Relaxed structures from a DFT study of the hcp Ru(0001) / C40 NbSi2(0001) junction

They can include metastable forms and reference structures, such as a clean host or a free molecule. Learned potentials proposed many of the starting structures, and made any amorphous part.

The stack (5 Nb, 15 Ru and 10 Si atoms), relaxed in r2SCAN under constraints:
30
Lattice="4.7391 0 0 -2.3696 4.1042 0 0 0 33" pbc="T T F"
Ru 3.159 0 6.5
Ru 0.79 1.368 6.5
Ru -1.58 2.736 6.5
Ru 0 0 8.618
Ru 2.37 1.368 8.618
Ru 0 2.736 8.618
Ru 3.162 0.002 10.746
Ru 0.792 1.367 10.716
Ru -1.577 2.736 10.717
Ru 0.001 0.003 12.826
Ru 2.378 1.372 12.837
Ru 0.01 2.74 12.84
Ru 0.777 1.333 14.898
Ru 3.131 2.715 14.9
Ru 0.777 4.087 15.198
Si 1.893 0.706 17.072
Si 2.071 3.437 17.07
Nb -0.39 2.068 17.184
Si 4.28 0.666 19.349
Nb 1.976 2.064 19.329
Si -0.325 3.467 19.345
Nb 0.792 0.013 21.538
Si 3.164 1.326 21.545
Si 0.788 2.804 21.544
Si 2.03 0.666 23.747
Nb -0.393 2.065 23.747
Si 1.922 3.464 23.747
Si 4.292 0.666 25.951
Nb 1.976 2.065 25.951
Si -0.339 3.464 25.951

The stack (5 Nb, 15 Ru and 10 Si atoms), relaxed in r2SCAN under constraints:
30
Lattice="4.7391 0 0 -2.3696 4.1042 0 0 0 33" pbc="T T F"
Ru 3.159 0 6.5
Ru 0.79 1.368 6.5
Ru -1.58 2.736 6.5
Ru 0 0 8.618
Ru 2.37 1.368 8.618
Ru 0 2.736 8.618
Ru 3.157 0 10.73
Ru 0.789 1.369 10.73
Ru 3.157 2.737 10.731
Ru -0.007 0.011 12.85
Ru 2.366 1.371 12.838
Ru -0.002 2.736 12.837
Ru 3.15 2.741 14.933
Ru 3.172 0.001 14.973
Ru 0.771 1.349 14.979
Si 2.419 1.293 16.933
Si 0.029 2.66 16.936
Nb 2.419 3.992 17.22
Nb 3.605 1.935 19.242
Si 1.269 0.657 19.303
Si 1.205 3.224 19.303
Si 0.025 1.186 21.479
Si 2.442 2.686 21.479
Nb 0.047 3.987 21.485
Si 3.659 0.536 23.674
Nb 1.235 1.935 23.674
Si -1.189 3.335 23.674
Si 1.181 0.536 25.877
Nb 3.605 1.935 25.877
Si 1.289 3.335 25.877

The stack (5 Nb, 15 Ru and 10 Si atoms), relaxed in r2SCAN under constraints:
30
Lattice="4.7391 0 0 -2.3696 4.1042 0 0 0 33" pbc="T T F"
Ru 3.159 0 6.5
Ru 0.79 1.368 6.5
Ru -1.58 2.736 6.5
Ru 0 0 8.618
Ru 2.37 1.368 8.618
Ru 0 2.736 8.618
Ru 3.159 0 10.715
Ru 0.788 1.368 10.747
Ru -1.578 2.739 10.716
Ru 4.732 0.003 12.838
Ru 2.363 1.375 12.839
Ru -0.003 2.735 12.825
Ru -1.544 2.738 14.898
Ru 0.819 4.089 14.896
Ru 0.806 1.357 15.195
Si 0.739 2.798 17.07
Si -1.541 4.033 17.079
Nb 3.158 1.362 17.197
Si 1.941 0.606 19.34
Si -0.374 2.136 19.343
Nb 1.969 3.424 19.343
Nb 0.783 1.367 21.547
Si 3.171 0.072 21.551
Si 3.133 2.663 21.551
Si 4.283 0.715 23.743
Si 2.022 2.021 23.743
Nb -0.402 3.42 23.743
Si 2.022 0.715 25.947
Si -0.456 2.021 25.947
Nb 1.967 3.42 25.947

One of the parted halves (15 Ru atoms), relaxed in r2SCAN with the first 6 atoms held:
15
Lattice="4.7391 0 0 -2.3696 4.1042 0 0 0 33" pbc="T T F"
Ru 3.159 0 6.5
Ru 0.79 1.368 6.5
Ru -1.58 2.736 6.5
Ru 0 0 8.618
Ru 2.37 1.368 8.618
Ru 0 2.736 8.618
Ru 3.163 0 10.735
Ru 0.794 1.368 10.735
Ru -1.576 2.737 10.735
Ru 0.001 0.001 12.869
Ru 2.371 1.369 12.869
Ru 0.002 2.737 12.869
Ru 3.162 0.001 14.903
Ru 0.792 1.369 14.903
Ru -1.577 2.737 14.903

One of the parted halves (5 Nb and 10 Si atoms), relaxed in r2SCAN with the first 6 atoms held:
15
Lattice="4.7391 0 0 -2.3696 4.1042 0 0 0 33" pbc="T T F"
Si 4.283 0.715 23.743
Si 2.022 2.021 23.743
Nb -0.402 3.42 23.743
Si 2.022 0.715 25.947
Si -0.456 2.021 25.947
Nb 1.967 3.42 25.947
Si -0.376 0.68 17.109
Si 1.943 2.059 17.108
Nb -0.401 3.421 17.168
Si 2.033 0.702 19.312
Si -0.464 2.036 19.312
Nb 1.969 3.421 19.367
Si 3.148 0.06 21.545
Nb 0.784 1.369 21.532
Si 3.159 2.677 21.545
